Relaxed structures from a DFT study of an adlayer of (CH3)3CN on N-terminated ε-TaN(10-11)

They can include metastable forms and reference structures, such as a clean host or a free molecule. Learned potentials proposed many of the starting structures, and made any amorphous part.

A slab (C4H9N85Ta84), relaxed in rev-vdW-DF2 with the first 98 atoms held:
182
Lattice="14.9646 0 0 -5.2147 13.088 0 0 0 27.5" pbc="T T F"
N 11.251 1.442 6
N 1.955 3.312 6
N 7.623 5.182 6
N -1.673 7.051 6
N 3.996 8.921 6
N 9.664 10.791 6
N 0.368 12.661 6
Ta 7.607 0.112 6.553
Ta 13.276 1.981 6.553
Ta 3.98 3.851 6.553
Ta 9.648 5.721 6.553
Ta 0.352 7.59 6.553
Ta 6.02 9.46 6.553
Ta -3.276 11.33 6.553
N 3.023 0.073 6.961
Ta 1.599 1.541 6.961
N 8.692 1.943 6.961
Ta 7.267 3.411 6.961
N -0.604 3.812 6.961
Ta -2.029 5.281 6.961
N 5.064 5.682 6.961
Ta 3.64 7.15 6.961
N 10.732 7.552 6.961
Ta 9.308 9.02 6.961
N 1.436 9.422 6.961
Ta 0.012 10.89 6.961
N 7.105 11.291 6.961
Ta 5.68 12.76 6.961
Ta 4.886 1.101 7.369
Ta 10.555 2.971 7.369
Ta 1.259 4.841 7.369
Ta 6.927 6.711 7.369
Ta -2.369 8.58 7.369
Ta 3.3 10.45 7.369
Ta 8.968 12.32 7.369
N -0.182 1.239 7.922
N 5.487 3.109 7.922
N 11.155 4.979 7.922
N 1.859 6.848 7.922
N 7.527 8.718 7.922
N -1.769 10.588 7.922
N 3.9 12.457 7.922
N 6.716 0.673 8.447
N 12.385 2.542 8.447
N 3.089 4.412 8.447
N 8.757 6.282 8.447
N -0.539 8.151 8.447
N 5.129 10.021 8.447
N -4.167 11.891 8.447
Ta 8.741 1.212 9
Ta -0.555 3.081 9
Ta 5.113 4.951 9
Ta 10.782 6.821 9
Ta 1.486 8.69 9
Ta 7.154 10.56 9
Ta -2.142 12.43 9
Ta 12.029 0.772 9.408
N 4.157 1.173 9.408
Ta 2.733 2.641 9.408
N 9.826 3.043 9.408
Ta 8.401 4.511 9.408
N 0.529 4.912 9.408
Ta -0.895 6.381 9.408
N 6.198 6.782 9.408
Ta 4.773 8.251 9.408
N -3.098 8.652 9.408
Ta 10.442 10.12 9.408
N 2.57 10.521 9.408
Ta 1.146 11.99 9.408
N 8.239 12.391 9.408
Ta 0.352 0.332 9.816
Ta 6.02 2.201 9.816
Ta 11.689 4.071 9.816
Ta 2.393 5.941 9.816
Ta 8.061 7.811 9.816
Ta -1.235 9.68 9.816
Ta 4.433 11.55 9.816
N 10.248 0.469 10.369
N 0.952 2.339 10.369
N 6.62 4.209 10.369
N 12.289 6.078 10.369
N 2.993 7.948 10.369
N 8.661 9.818 10.369
N -0.635 11.688 10.369
N 7.85 1.772 10.894
N -1.446 3.642 10.894
N 4.223 5.512 10.894
N 9.891 7.382 10.894
N 0.595 9.251 10.894
N 6.263 11.121 10.894
N -3.033 12.991 10.894
Ta 4.206 0.442 11.447
Ta 9.875 2.312 11.447
Ta 0.579 4.181 11.447
Ta 6.247 6.051 11.447
Ta -3.049 7.921 11.447
Ta 2.619 9.79 11.447
Ta 8.288 11.66 11.447
Ta -3.38 11.216 11.849
N 14.588 0.397 11.859
Ta 13.174 1.866 11.856
N 5.296 2.264 11.861
Ta 3.884 3.735 11.853
N 10.967 4.131 11.86
Ta 9.555 5.603 11.851
N 1.666 6.015 11.864
Ta 0.25 7.482 11.861
N 7.338 7.871 11.858
Ta 5.924 9.347 11.856
N -1.964 9.75 11.856
N 3.708 11.607 11.87
Ta 2.293 13.084 11.859
Ta -0.114 10.79 12.249
Ta 1.486 1.433 12.267
Ta 7.153 3.298 12.268
Ta 12.826 5.172 12.274
Ta 3.529 7.046 12.274
Ta 9.197 8.907 12.265
Ta 5.557 12.634 12.274
N 11.384 1.567 12.803
N 2.096 3.45 12.796
N 7.769 5.309 12.793
N -1.53 7.193 12.801
N 4.144 9.058 12.814
N 9.801 10.923 12.795
N 0.493 12.796 12.792
N 3.302 0.97 13.335
N 8.969 2.828 13.332
N -0.318 4.705 13.343
N 5.348 6.553 13.327
N 11.013 8.438 13.335
N 1.698 10.326 13.266
N 7.382 12.18 13.338
Ta 5.39 1.571 13.935
Ta 11.046 3.472 13.937
Ta 1.748 5.368 13.94
Ta 7.423 7.206 13.931
Ta -1.877 9.085 13.935
Ta 9.451 12.824 13.933
Ta 3.778 10.876 13.952
Ta 8.557 1.032 14.261
N 0.758 1.557 14.321
Ta -0.741 2.907 14.273
N 6.443 3.405 14.328
Ta 4.939 4.757 14.276
N 12.111 5.294 14.33
Ta 10.61 6.64 14.271
N 8.476 9.031 14.319
Ta 6.981 10.377 14.265
N -0.852 10.908 14.297
Ta -2.343 12.267 14.262
N 4.812 12.725 14.334
N 2.811 7.205 14.351
Ta 1.343 8.59 14.367
Ta 11.935 0.735 14.606
Ta 2.652 2.62 14.595
Ta 8.331 4.476 14.596
Ta -0.949 6.373 14.598
Ta 4.765 8.164 14.608
Ta 10.365 10.088 14.594
Ta 1.022 11.852 14.636
N 6.824 0.633 15.15
N 12.469 2.557 15.158
N 3.179 4.445 15.154
N 8.856 6.303 15.152
N -0.443 8.206 15.179
N 5.247 9.998 15.167
N -4.085 11.916 15.16
N 2.241 10.447 15.595
C 2.367 10.441 17.08
H 4.376 11.283 17.134
H 2.089 8.27 17.229
H 3.806 8.807 17.177
H 3.066 12.499 17.241
H 0.224 10.043 17.306
H 0.656 11.79 17.307
C 2.796 9.049 17.56
C 0.972 10.778 17.641
C 3.381 11.491 17.553
H 2.851 9.009 18.659
H 0.97 10.81 18.742
H 3.451 11.482 18.651

A slab (C8H18N86Ta84), relaxed in rev-vdW-DF2 with the first 98 atoms held:
196
Lattice="14.9646 0 0 -5.2147 13.088 0 0 0 27.5" pbc="T T F"
N 11.251 1.442 6
N 1.955 3.312 6
N 7.623 5.182 6
N -1.673 7.051 6
N 3.996 8.921 6
N 9.664 10.791 6
N 0.368 12.661 6
Ta 7.607 0.112 6.553
Ta 13.276 1.981 6.553
Ta 3.98 3.851 6.553
Ta 9.648 5.721 6.553
Ta 0.352 7.59 6.553
Ta 6.02 9.46 6.553
Ta -3.276 11.33 6.553
N 3.023 0.073 6.961
Ta 1.599 1.541 6.961
N 8.692 1.943 6.961
Ta 7.267 3.411 6.961
N -0.604 3.812 6.961
Ta -2.029 5.281 6.961
N 5.064 5.682 6.961
Ta 3.64 7.15 6.961
N 10.732 7.552 6.961
Ta 9.308 9.02 6.961
N 1.436 9.422 6.961
Ta 0.012 10.89 6.961
N 7.105 11.291 6.961
Ta 5.68 12.76 6.961
Ta 4.886 1.101 7.369
Ta 10.555 2.971 7.369
Ta 1.259 4.841 7.369
Ta 6.927 6.711 7.369
Ta -2.369 8.58 7.369
Ta 3.3 10.45 7.369
Ta 8.968 12.32 7.369
N -0.182 1.239 7.922
N 5.487 3.109 7.922
N 11.155 4.979 7.922
N 1.859 6.848 7.922
N 7.527 8.718 7.922
N -1.769 10.588 7.922
N 3.9 12.457 7.922
N 6.716 0.673 8.447
N 12.385 2.542 8.447
N 3.089 4.412 8.447
N 8.757 6.282 8.447
N -0.539 8.151 8.447
N 5.129 10.021 8.447
N -4.167 11.891 8.447
Ta 8.741 1.212 9
Ta -0.555 3.081 9
Ta 5.113 4.951 9
Ta 10.782 6.821 9
Ta 1.486 8.69 9
Ta 7.154 10.56 9
Ta -2.142 12.43 9
Ta 12.029 0.772 9.408
N 4.157 1.173 9.408
Ta 2.733 2.641 9.408
N 9.826 3.043 9.408
Ta 8.401 4.511 9.408
N 0.529 4.912 9.408
Ta -0.895 6.381 9.408
N 6.198 6.782 9.408
Ta 4.773 8.251 9.408
N -3.098 8.652 9.408
Ta 10.442 10.12 9.408
N 2.57 10.521 9.408
Ta 1.146 11.99 9.408
N 8.239 12.391 9.408
Ta 0.352 0.332 9.816
Ta 6.02 2.201 9.816
Ta 11.689 4.071 9.816
Ta 2.393 5.941 9.816
Ta 8.061 7.811 9.816
Ta -1.235 9.68 9.816
Ta 4.433 11.55 9.816
N 10.248 0.469 10.369
N 0.952 2.339 10.369
N 6.62 4.209 10.369
N 12.289 6.078 10.369
N 2.993 7.948 10.369
N 8.661 9.818 10.369
N -0.635 11.688 10.369
N 7.85 1.772 10.894
N -1.446 3.642 10.894
N 4.223 5.512 10.894
N 9.891 7.382 10.894
N 0.595 9.251 10.894
N 6.263 11.121 10.894
N -3.033 12.991 10.894
Ta 4.206 0.442 11.447
Ta 9.875 2.312 11.447
Ta 0.579 4.181 11.447
Ta 6.247 6.051 11.447
Ta -3.049 7.921 11.447
Ta 2.619 9.79 11.447
Ta 8.288 11.66 11.447
Ta -3.375 11.213 11.845
Ta 7.496 0.002 11.869
N 14.592 0.393 11.86
Ta 13.178 1.866 11.857
N 5.296 2.27 11.861
Ta 3.88 3.736 11.851
N 10.965 4.128 11.871
Ta 9.55 5.604 11.859
N 1.661 6.017 11.864
Ta 0.243 7.481 11.858
N 7.34 7.869 11.862
Ta 5.93 9.345 11.852
N -1.958 9.748 11.859
N 3.704 11.621 11.866
Ta 1.489 1.43 12.265
Ta 7.141 3.309 12.251
Ta 12.815 5.16 12.279
Ta 3.527 7.047 12.272
Ta 9.196 8.905 12.266
Ta -0.105 10.793 12.262
Ta 5.561 12.649 12.283
N 11.397 1.575 12.818
N 2.095 3.449 12.797
N 7.749 5.312 12.793
N -1.537 7.184 12.807
N 4.151 9.061 12.799
N 9.807 10.918 12.794
N 0.486 12.803 12.799
N 3.306 0.967 13.332
N 8.954 2.843 13.265
N -0.32 4.704 13.339
N 5.344 6.569 13.332
N 11.014 8.439 13.33
N 1.728 10.329 13.281
N 7.389 12.167 13.328
Ta 5.399 1.564 13.94
Ta 11.041 3.4 13.949
Ta 1.739 5.365 13.938
Ta 7.434 7.172 13.935
Ta -1.867 9.079 13.942
Ta 3.798 10.916 13.924
Ta 9.461 12.811 13.933
N 0.769 1.551 14.319
Ta -0.722 2.901 14.262
N 6.419 3.403 14.305
Ta 4.926 4.772 14.265
N 12.074 5.252 14.336
Ta 10.604 6.643 14.262
N 2.802 7.202 14.338
N 8.486 9.007 14.327
Ta 6.994 10.367 14.272
N -0.84 10.905 14.294
Ta -2.323 12.259 14.26
Ta 8.598 1.107 14.365
Ta 1.345 8.605 14.388
N 4.833 12.79 14.361
Ta 12.015 0.683 14.618
Ta 2.659 2.615 14.593
Ta 8.29 4.364 14.636
Ta -0.963 6.362 14.608
Ta 4.728 8.193 14.605
Ta 10.368 10.081 14.596
Ta 1.098 11.858 14.653
N 6.841 0.655 15.188
N 12.51 2.518 15.162
N 3.18 4.442 15.158
N 8.874 6.234 15.151
N -0.458 8.181 15.188
N 5.24 10.034 15.154
N -4.065 11.905 15.157
N 9.485 2.948 15.607
N 1.934 10.317 15.73
H 3.85 8.74 16.982
H 11.217 1.372 17.106
C 9.66 2.901 17.086
H 11.615 3.865 17.109
H 2.238 7.929 17.083
H 9.541 0.715 17.162
C 2.176 10.128 17.181
H 4.047 11.244 17.191
H 10.236 4.995 17.284
H 7.555 2.36 17.361
H 7.883 4.122 17.439
C 10.197 1.528 17.51
C 2.845 8.771 17.455
H 0.132 9.411 17.484
H 2.592 12.231 17.537
C 10.621 4.001 17.559
C 8.27 3.12 17.713
C 3.074 11.256 17.707
H 0.346 11.16 17.762
C 0.813 10.17 17.897
H 3.006 8.617 18.533
H 10.276 1.452 18.606
H 10.725 3.967 18.655
H 8.313 3.087 18.813
H 3.25 11.141 18.788
H 0.935 9.992 18.977

A slab (C8H18N86Ta84), relaxed in rev-vdW-DF2 with the first 98 atoms held:
196
Lattice="14.9646 0 0 -5.2147 13.088 0 0 0 27.5" pbc="T T F"
N 11.251 1.442 6
N 1.955 3.312 6
N 7.623 5.182 6
N -1.673 7.051 6
N 3.996 8.921 6
N 9.664 10.791 6
N 0.368 12.661 6
Ta 7.607 0.112 6.553
Ta 13.276 1.981 6.553
Ta 3.98 3.851 6.553
Ta 9.648 5.721 6.553
Ta 0.352 7.59 6.553
Ta 6.02 9.46 6.553
Ta -3.276 11.33 6.553
N 3.023 0.073 6.961
Ta 1.599 1.541 6.961
N 8.692 1.943 6.961
Ta 7.267 3.411 6.961
N -0.604 3.812 6.961
Ta -2.029 5.281 6.961
N 5.064 5.682 6.961
Ta 3.64 7.15 6.961
N 10.732 7.552 6.961
Ta 9.308 9.02 6.961
N 1.436 9.422 6.961
Ta 0.012 10.89 6.961
N 7.105 11.291 6.961
Ta 5.68 12.76 6.961
Ta 4.886 1.101 7.369
Ta 10.555 2.971 7.369
Ta 1.259 4.841 7.369
Ta 6.927 6.711 7.369
Ta -2.369 8.58 7.369
Ta 3.3 10.45 7.369
Ta 8.968 12.32 7.369
N -0.182 1.239 7.922
N 5.487 3.109 7.922
N 11.155 4.979 7.922
N 1.859 6.848 7.922
N 7.527 8.718 7.922
N -1.769 10.588 7.922
N 3.9 12.457 7.922
N 6.716 0.673 8.447
N 12.385 2.542 8.447
N 3.089 4.412 8.447
N 8.757 6.282 8.447
N -0.539 8.151 8.447
N 5.129 10.021 8.447
N -4.167 11.891 8.447
Ta 8.741 1.212 9
Ta -0.555 3.081 9
Ta 5.113 4.951 9
Ta 10.782 6.821 9
Ta 1.486 8.69 9
Ta 7.154 10.56 9
Ta -2.142 12.43 9
Ta 12.029 0.772 9.408
N 4.157 1.173 9.408
Ta 2.733 2.641 9.408
N 9.826 3.043 9.408
Ta 8.401 4.511 9.408
N 0.529 4.912 9.408
Ta -0.895 6.381 9.408
N 6.198 6.782 9.408
Ta 4.773 8.251 9.408
N -3.098 8.652 9.408
Ta 10.442 10.12 9.408
N 2.57 10.521 9.408
Ta 1.146 11.99 9.408
N 8.239 12.391 9.408
Ta 0.352 0.332 9.816
Ta 6.02 2.201 9.816
Ta 11.689 4.071 9.816
Ta 2.393 5.941 9.816
Ta 8.061 7.811 9.816
Ta -1.235 9.68 9.816
Ta 4.433 11.55 9.816
N 10.248 0.469 10.369
N 0.952 2.339 10.369
N 6.62 4.209 10.369
N 12.289 6.078 10.369
N 2.993 7.948 10.369
N 8.661 9.818 10.369
N -0.635 11.688 10.369
N 7.85 1.772 10.894
N -1.446 3.642 10.894
N 4.223 5.512 10.894
N 9.891 7.382 10.894
N 0.595 9.251 10.894
N 6.263 11.121 10.894
N -3.033 12.991 10.894
Ta 4.206 0.442 11.447
Ta 9.875 2.312 11.447
Ta 0.579 4.181 11.447
Ta 6.247 6.051 11.447
Ta -3.049 7.921 11.447
Ta 2.619 9.79 11.447
Ta 8.288 11.66 11.447
Ta 13.175 1.868 11.845
Ta 7.509 0.002 11.854
N 14.594 0.399 11.859
N 5.29 2.271 11.855
Ta 3.864 3.74 11.856
N 10.962 4.131 11.864
Ta 9.542 5.606 11.862
N 1.669 6.005 11.863
Ta 0.255 7.473 11.857
N 7.339 7.872 11.862
Ta 5.928 9.343 11.854
N -1.963 9.754 11.864
Ta -3.379 11.219 11.854
N 3.708 11.619 11.865
Ta 1.484 1.442 12.259
Ta 7.14 3.31 12.26
Ta 12.816 5.166 12.273
Ta 3.527 7.038 12.269
Ta 9.196 8.908 12.273
Ta -0.098 10.784 12.278
Ta 5.571 12.651 12.272
N 11.4 1.576 12.801
N 2.066 3.447 12.791
N 7.74 5.316 12.797
N -1.536 7.185 12.802
N 4.139 9.053 12.797
N 9.808 10.925 12.799
N 0.525 12.799 12.797
N 3.323 0.973 13.292
N 8.97 2.847 13.275
N -0.324 4.709 13.335
N 5.345 6.572 13.335
N 11.016 8.438 13.335
N 1.722 10.3 13.342
N 7.389 12.169 13.331
Ta 5.404 1.561 13.91
Ta 11.046 3.418 13.924
Ta 1.767 5.303 13.935
Ta 7.439 7.174 13.938
Ta -1.882 9.104 13.941
Ta 3.786 10.968 13.938
Ta 9.467 12.818 13.94
Ta -0.741 2.908 14.249
N 0.736 1.556 14.278
N 6.398 3.419 14.305
Ta 4.91 4.771 14.259
N 12.08 5.269 14.336
Ta 10.599 6.641 14.267
N 2.815 7.14 14.327
Ta 1.311 8.499 14.273
N 8.487 9.013 14.331
Ta 6.984 10.367 14.274
N -0.818 10.939 14.342
N 4.848 12.805 14.336
Ta 8.61 1.121 14.379
Ta -2.284 12.334 14.397
Ta 11.986 0.698 14.606
Ta -0.977 6.353 14.601
Ta 4.701 8.218 14.595
Ta 10.386 10.099 14.6
Ta 1.115 11.955 14.602
Ta 2.671 2.474 14.665
Ta 8.327 4.359 14.654
N 6.812 0.703 15.182
N 12.493 2.541 15.152
N 3.192 4.362 15.168
N 8.87 6.231 15.165
N -0.446 8.176 15.156
N 5.226 10.047 15.151
N -4.094 11.92 15.187
N 9.278 2.838 15.697
N 3.386 0.946 15.787
H 11.244 1.299 16.954
H 9.634 0.479 17.076
C 9.559 2.679 17.148
H 11.422 3.81 17.113
H -1.466 11.657 17.126
H 0.111 12.527 17.061
C 3.599 0.76 17.238
H 5.402 1.971 17.252
C 10.241 1.329 17.43
H 7.556 1.91 17.531
H 9.969 4.795 17.46
C -0.898 12.518 17.519
H -3.634 13.045 17.496
H 3.915 2.881 17.629
C 10.456 3.824 17.639
H 7.71 3.677 17.737
H 1.714 1.713 17.774
C 4.439 1.924 17.78
C 2.219 0.745 17.922
C 8.216 2.709 17.897
H 10.415 1.189 18.508
H -0.759 12.362 18.599
H 10.646 3.727 18.719
H 4.633 1.8 18.856
H 2.327 0.574 19.004
H 8.366 2.578 18.98

A slab (C8H18N86Ta84), relaxed in rev-vdW-DF2 with the first 98 atoms held:
196
Lattice="14.9646 0 0 -5.2147 13.088 0 0 0 27.5" pbc="T T F"
N 11.251 1.442 6
N 1.955 3.312 6
N 7.623 5.182 6
N -1.673 7.051 6
N 3.996 8.921 6
N 9.664 10.791 6
N 0.368 12.661 6
Ta 7.607 0.112 6.553
Ta 13.276 1.981 6.553
Ta 3.98 3.851 6.553
Ta 9.648 5.721 6.553
Ta 0.352 7.59 6.553
Ta 6.02 9.46 6.553
Ta -3.276 11.33 6.553
N 3.023 0.073 6.961
Ta 1.599 1.541 6.961
N 8.692 1.943 6.961
Ta 7.267 3.411 6.961
N -0.604 3.812 6.961
Ta -2.029 5.281 6.961
N 5.064 5.682 6.961
Ta 3.64 7.15 6.961
N 10.732 7.552 6.961
Ta 9.308 9.02 6.961
N 1.436 9.422 6.961
Ta 0.012 10.89 6.961
N 7.105 11.291 6.961
Ta 5.68 12.76 6.961
Ta 4.886 1.101 7.369
Ta 10.555 2.971 7.369
Ta 1.259 4.841 7.369
Ta 6.927 6.711 7.369
Ta -2.369 8.58 7.369
Ta 3.3 10.45 7.369
Ta 8.968 12.32 7.369
N -0.182 1.239 7.922
N 5.487 3.109 7.922
N 11.155 4.979 7.922
N 1.859 6.848 7.922
N 7.527 8.718 7.922
N -1.769 10.588 7.922
N 3.9 12.457 7.922
N 6.716 0.673 8.447
N 12.385 2.542 8.447
N 3.089 4.412 8.447
N 8.757 6.282 8.447
N -0.539 8.151 8.447
N 5.129 10.021 8.447
N -4.167 11.891 8.447
Ta 8.741 1.212 9
Ta -0.555 3.081 9
Ta 5.113 4.951 9
Ta 10.782 6.821 9
Ta 1.486 8.69 9
Ta 7.154 10.56 9
Ta -2.142 12.43 9
Ta 12.029 0.772 9.408
N 4.157 1.173 9.408
Ta 2.733 2.641 9.408
N 9.826 3.043 9.408
Ta 8.401 4.511 9.408
N 0.529 4.912 9.408
Ta -0.895 6.381 9.408
N 6.198 6.782 9.408
Ta 4.773 8.251 9.408
N -3.098 8.652 9.408
Ta 10.442 10.12 9.408
N 2.57 10.521 9.408
Ta 1.146 11.99 9.408
N 8.239 12.391 9.408
Ta 0.352 0.332 9.816
Ta 6.02 2.201 9.816
Ta 11.689 4.071 9.816
Ta 2.393 5.941 9.816
Ta 8.061 7.811 9.816
Ta -1.235 9.68 9.816
Ta 4.433 11.55 9.816
N 10.248 0.469 10.369
N 0.952 2.339 10.369
N 6.62 4.209 10.369
N 12.289 6.078 10.369
N 2.993 7.948 10.369
N 8.661 9.818 10.369
N -0.635 11.688 10.369
N 7.85 1.772 10.894
N -1.446 3.642 10.894
N 4.223 5.512 10.894
N 9.891 7.382 10.894
N 0.595 9.251 10.894
N 6.263 11.121 10.894
N -3.033 12.991 10.894
Ta 4.206 0.442 11.447
Ta 9.875 2.312 11.447
Ta 0.579 4.181 11.447
Ta 6.247 6.051 11.447
Ta -3.049 7.921 11.447
Ta 2.619 9.79 11.447
Ta 8.288 11.66 11.447
Ta 0.267 7.473 11.846
N 14.593 0.387 11.874
Ta 13.18 1.863 11.86
N 5.293 2.266 11.861
Ta 3.878 3.734 11.856
N 10.961 4.144 11.861
Ta 9.546 5.609 11.854
N 1.676 5.995 11.861
N 7.338 7.89 11.863
Ta 5.917 9.354 11.86
N -1.963 9.739 11.854
Ta -3.383 11.217 11.86
N 3.703 11.622 11.86
Ta 2.285 13.085 11.851
Ta 1.471 1.41 12.277
Ta 7.155 3.304 12.271
Ta 12.824 5.172 12.27
Ta 3.534 7.037 12.271
Ta 9.195 8.928 12.268
Ta -0.108 10.775 12.27
Ta 5.557 12.662 12.251
N 11.379 1.581 12.79
N 2.089 3.43 12.805
N 7.765 5.326 12.798
N -1.509 7.178 12.789
N 4.136 9.062 12.802
N 9.786 10.93 12.808
N 0.5 12.791 12.801
N 3.296 0.953 13.337
N 8.974 2.838 13.335
N -0.326 4.692 13.331
N 5.355 6.577 13.342
N 11.032 8.433 13.289
N 1.717 10.313 13.332
N 7.364 12.197 13.275
Ta 5.367 1.606 13.936
Ta 11.05 3.463 13.932
Ta 1.753 5.335 13.937
Ta 7.428 7.231 13.948
Ta -1.842 9.028 13.902
Ta 3.784 10.957 13.94
Ta 9.46 12.697 13.973
Ta 8.534 1.049 14.262
N 0.738 1.487 14.343
Ta -0.734 2.894 14.261
N 6.43 3.429 14.323
Ta 4.931 4.777 14.271
N 12.113 5.303 14.329
N 2.822 7.152 14.329
Ta 1.337 8.511 14.264
N 8.463 9.07 14.323
Ta 6.992 10.445 14.332
N -0.832 10.886 14.331
Ta -2.332 12.232 14.267
N 4.811 12.781 14.298
Ta 10.646 6.694 14.384
Ta 11.899 0.649 14.636
Ta 2.644 2.594 14.607
Ta 8.34 4.504 14.596
Ta -0.942 6.317 14.604
Ta 4.715 8.24 14.595
Ta 1.065 11.956 14.6
Ta 10.44 9.885 14.686
N 12.493 2.527 15.139
N -0.412 8.17 15.138
N 6.792 0.693 15.163
N 3.179 4.416 15.157
N 8.832 6.321 15.186
N 5.226 10.072 15.181
N -4.026 11.781 15.188
N 8 12.454 15.592
N 11.182 8.363 15.799
H -1.619 6.922 16.859
H 11.83 5.916 16.952
H 11.588 0.857 17.137
C 8.058 12.528 17.074
H 0.346 0.192 17.162
H 14.059 1.473 17.181
C 11.527 8.087 17.213
H -1.695 9.393 17.226
H 5.896 12.202 17.242
H 7.678 10.389 17.302
H 9.412 10.859 17.289
C -2.608 6.796 17.355
C 14.316 0.465 17.541
C 6.651 12.946 17.546
H 9.627 7.069 17.577
C 8.406 11.149 17.634
H -3.215 10.201 17.7
C -2.637 9.267 17.782
C 10.221 7.888 18.006
H 9.611 8.8 17.979
H -2.38 6.592 18.412
H 14.351 0.496 18.641
H 6.6 13.065 18.64
H 8.415 11.155 18.736
H -2.398 9.1 18.843
H 10.448 7.654 19.057

A slab (C8H18N86Ta84), relaxed in rev-vdW-DF2 with the first 98 atoms held:
196
Lattice="14.9646 0 0 -5.2147 13.088 0 0 0 27.5" pbc="T T F"
N 11.251 1.442 6
N 1.955 3.312 6
N 7.623 5.182 6
N -1.673 7.051 6
N 3.996 8.921 6
N 9.664 10.791 6
N 0.368 12.661 6
Ta 7.607 0.112 6.553
Ta 13.276 1.981 6.553
Ta 3.98 3.851 6.553
Ta 9.648 5.721 6.553
Ta 0.352 7.59 6.553
Ta 6.02 9.46 6.553
Ta -3.276 11.33 6.553
N 3.023 0.073 6.961
Ta 1.599 1.541 6.961
N 8.692 1.943 6.961
Ta 7.267 3.411 6.961
N -0.604 3.812 6.961
Ta -2.029 5.281 6.961
N 5.064 5.682 6.961
Ta 3.64 7.15 6.961
N 10.732 7.552 6.961
Ta 9.308 9.02 6.961
N 1.436 9.422 6.961
Ta 0.012 10.89 6.961
N 7.105 11.291 6.961
Ta 5.68 12.76 6.961
Ta 4.886 1.101 7.369
Ta 10.555 2.971 7.369
Ta 1.259 4.841 7.369
Ta 6.927 6.711 7.369
Ta -2.369 8.58 7.369
Ta 3.3 10.45 7.369
Ta 8.968 12.32 7.369
N -0.182 1.239 7.922
N 5.487 3.109 7.922
N 11.155 4.979 7.922
N 1.859 6.848 7.922
N 7.527 8.718 7.922
N -1.769 10.588 7.922
N 3.9 12.457 7.922
N 6.716 0.673 8.447
N 12.385 2.542 8.447
N 3.089 4.412 8.447
N 8.757 6.282 8.447
N -0.539 8.151 8.447
N 5.129 10.021 8.447
N -4.167 11.891 8.447
Ta 8.741 1.212 9
Ta -0.555 3.081 9
Ta 5.113 4.951 9
Ta 10.782 6.821 9
Ta 1.486 8.69 9
Ta 7.154 10.56 9
Ta -2.142 12.43 9
Ta 12.029 0.772 9.408
N 4.157 1.173 9.408
Ta 2.733 2.641 9.408
N 9.826 3.043 9.408
Ta 8.401 4.511 9.408
N 0.529 4.912 9.408
Ta -0.895 6.381 9.408
N 6.198 6.782 9.408
Ta 4.773 8.251 9.408
N -3.098 8.652 9.408
Ta 10.442 10.12 9.408
N 2.57 10.521 9.408
Ta 1.146 11.99 9.408
N 8.239 12.391 9.408
Ta 0.352 0.332 9.816
Ta 6.02 2.201 9.816
Ta 11.689 4.071 9.816
Ta 2.393 5.941 9.816
Ta 8.061 7.811 9.816
Ta -1.235 9.68 9.816
Ta 4.433 11.55 9.816
N 10.248 0.469 10.369
N 0.952 2.339 10.369
N 6.62 4.209 10.369
N 12.289 6.078 10.369
N 2.993 7.948 10.369
N 8.661 9.818 10.369
N -0.635 11.688 10.369
N 7.85 1.772 10.894
N -1.446 3.642 10.894
N 4.223 5.512 10.894
N 9.891 7.382 10.894
N 0.595 9.251 10.894
N 6.263 11.121 10.894
N -3.033 12.991 10.894
Ta 4.206 0.442 11.447
Ta 9.875 2.312 11.447
Ta 0.579 4.181 11.447
Ta 6.247 6.051 11.447
Ta -3.049 7.921 11.447
Ta 2.619 9.79 11.447
Ta 8.288 11.66 11.447
Ta 2.293 13.083 11.845
N 14.587 0.403 11.866
Ta 13.164 1.872 11.869
N 5.296 2.262 11.86
Ta 3.882 3.736 11.857
N 10.964 4.139 11.861
Ta 9.548 5.606 11.851
N 1.669 5.997 11.871
Ta 0.254 7.473 11.859
N 7.329 7.887 11.864
Ta 5.911 9.35 11.858
N -1.956 9.739 11.862
Ta -3.366 11.214 11.852
N 3.711 11.618 11.859
Ta 1.479 1.431 12.283
Ta 7.157 3.3 12.265
Ta 12.81 5.178 12.251
Ta 3.519 7.03 12.279
Ta 9.196 8.916 12.272
Ta -0.101 10.774 12.266
Ta 5.564 12.662 12.262
N 11.369 1.584 12.799
N 2.101 3.445 12.818
N 7.764 5.319 12.797
N -1.548 7.182 12.793
N 4.131 9.054 12.807
N 9.82 10.931 12.799
N 0.511 12.787 12.794
N 3.307 0.949 13.328
N 8.975 2.837 13.332
N -0.342 4.713 13.265
N 5.349 6.574 13.339
N 11.012 8.439 13.332
N 1.718 10.309 13.33
N 7.397 12.198 13.282
Ta 5.38 1.593 13.933
Ta 11.067 3.434 13.94
Ta 1.745 5.27 13.949
Ta 7.407 7.235 13.938
Ta -1.863 9.042 13.935
Ta 3.801 10.949 13.942
Ta 9.467 12.786 13.923
Ta 8.56 1.041 14.26
N 6.437 3.42 14.319
Ta 4.947 4.771 14.261
N 12.087 5.273 14.305
Ta 10.594 6.642 14.265
N 2.777 7.122 14.336
Ta 1.308 8.512 14.262
N 8.471 9.072 14.338
N -0.81 10.877 14.327
Ta -2.302 12.237 14.272
N 4.828 12.775 14.293
N 0.752 1.572 14.361
Ta -0.698 2.977 14.365
Ta 7.013 10.475 14.389
Ta 2.719 2.554 14.618
Ta 8.327 4.484 14.593
Ta -1.007 6.235 14.636
Ta 4.705 8.232 14.608
Ta 10.395 10.064 14.605
Ta 1.072 11.951 14.596
Ta 11.981 0.64 14.654
N 6.818 0.686 15.157
N 12.51 2.525 15.188
N 3.214 4.388 15.162
N 8.848 6.311 15.158
N -0.422 8.104 15.151
N 5.209 10.051 15.189
N -4.057 11.904 15.155
N 0.192 4.821 15.606
N 7.593 12.185 15.733
H 9.497 10.601 16.991
H 1.916 3.239 17.103
C 0.368 4.776 17.085
H 2.328 5.729 17.107
H 7.882 9.798 17.085
H 14.921 0.016 17.201
H 0.236 2.589 17.168
C 7.83 11.997 17.184
H 0.955 6.867 17.277
H 13.225 4.247 17.363
H -1.403 6.008 17.44
H 13.469 1.011 17.539
C 0.898 3.4 17.511
C 8.492 10.637 17.461
H 5.782 11.289 17.478
C 1.334 5.871 17.556
C 13.946 0.033 17.713
C -1.02 5.004 17.713
H 6.003 13.037 17.759
C 6.464 12.045 17.895
H 8.648 10.482 18.539
H 0.98 3.327 18.607
H 1.437 5.84 18.652
H -0.977 4.971 18.813
H 8.901 13.007 18.795
H 6.58 11.866 18.975
